Relaxed surfaces of Ni3Pd2Ga10 (R-3m)

Miller indices refer to the conventional cell with roughly a = 4.0 Å, c = 50.4 Å. A slab's termination, or an adsorbate's site, needn't be the most stable one. Unless it was free, the lattice is the bulk crystal's, which may come from another functional.

A (0001) slab (10 Ga, 3 Ni and 2 Pd atoms), relaxed in RPBE:
15
Lattice="4.1177 0 0 -2.0589 3.5661 0 0 0 29.9767" pbc="T T F"
Ga 0 0 7.108
Pd 2.059 1.189 8.093
Ga 0 2.377 9.232
Ga 2.059 1.189 10.837
Ni 0 2.377 11.676
Ga 0 0 12.481
Ga 0 2.377 14.159
Ni 0 0 14.988
Ga 2.059 1.189 15.818
Ga 0 0 17.496
Ni 2.059 1.189 18.301
Ga 0 2.377 19.14
Ga 2.059 1.189 20.745
Pd 0 2.377 21.884
Ga 0 0 22.869

A (0001) slab with C added as an adsorbate (1 C, 30 Ga, 9 Ni and 6 Pd atoms), relaxed in RPBE with the first 36 atoms held:
46
Lattice="0 7.1321 0 -6.1766 3.5661 0 0 0 29.9767" pbc="T T F"
Ga 0 0 5.858
Ga -2.059 3.566 5.858
Ga -4.118 7.132 5.858
Pd -2.059 1.189 6.843
Pd -4.118 4.755 6.843
Pd 0 4.755 6.843
Ga -4.118 2.377 7.982
Ga 0 2.377 7.982
Ga -2.059 5.943 7.982
Ga -2.059 1.189 9.587
Ga -4.118 4.755 9.587
Ga 0 4.755 9.587
Ni -4.118 2.377 10.426
Ni 0 2.377 10.426
Ni -2.059 5.943 10.426
Ga 0 0 11.231
Ga -2.059 3.566 11.231
Ga -4.118 7.132 11.231
Ga -4.118 2.377 12.909
Ga 0 2.377 12.909
Ga -2.059 5.943 12.909
Ni 0 0 13.738
Ni -2.059 3.566 13.738
Ni -4.118 7.132 13.738
Ga -2.059 1.189 14.568
Ga -4.118 4.755 14.568
Ga 0 4.755 14.568
Ga 0 0 16.246
Ga -2.059 3.566 16.246
Ga -4.118 7.132 16.246
Ni -2.059 1.189 17.051
Ni -4.118 4.755 17.051
Ni 0 4.755 17.051
Ga -4.118 2.377 17.89
Ga 0 2.377 17.89
Ga -2.059 5.943 17.89
Ga -2.059 1.189 19.43
Ga 0 4.755 19.43
Ga -4.118 4.755 19.481
Pd -0.323 2.564 20.639
Pd -1.735 6.13 20.639
Pd -4.118 9.136 20.639
Ga -5.911 3.719 21.645
Ga -2.324 3.719 21.645
C -4.118 4.755 21.632
Ga -4.118 6.826 21.645

A (0001) slab (30 Ga, 9 Ni and 6 Pd atoms), relaxed in RPBE with the first 36 atoms held:
45
Lattice="0 7.1321 0 -6.1766 3.5661 0 0 0 29.9767" pbc="T T F"
Ga 0 0 5.858
Ga -2.059 3.566 5.858
Ga -4.118 7.132 5.858
Pd -2.059 1.189 6.843
Pd -4.118 4.755 6.843
Pd 0 4.755 6.843
Ga -4.118 2.377 7.982
Ga 0 2.377 7.982
Ga -2.059 5.943 7.982
Ga -2.059 1.189 9.587
Ga -4.118 4.755 9.587
Ga 0 4.755 9.587
Ni -4.118 2.377 10.426
Ni 0 2.377 10.426
Ni -2.059 5.943 10.426
Ga 0 0 11.231
Ga -2.059 3.566 11.231
Ga -4.118 7.132 11.231
Ga -4.118 2.377 12.909
Ga 0 2.377 12.909
Ga -2.059 5.943 12.909
Ni 0 0 13.738
Ni -2.059 3.566 13.738
Ni -4.118 7.132 13.738
Ga -2.059 1.189 14.568
Ga -4.118 4.755 14.568
Ga 0 4.755 14.568
Ga 0 0 16.246
Ga -2.059 3.566 16.246
Ga -4.118 7.132 16.246
Ni -2.059 1.189 17.051
Ni -4.118 4.755 17.051
Ni 0 4.755 17.051
Ga -4.118 2.377 17.89
Ga 0 2.377 17.89
Ga -2.059 5.943 17.89
Ga -2.058 1.188 19.499
Ga -4.118 4.755 19.499
Ga 0 4.755 19.499
Pd -4.117 2.377 20.638
Pd 0 2.378 20.638
Pd -2.06 5.943 20.638
Ga 0 0 21.633
Ga -2.059 3.566 21.637
Ga -4.118 7.132 21.637
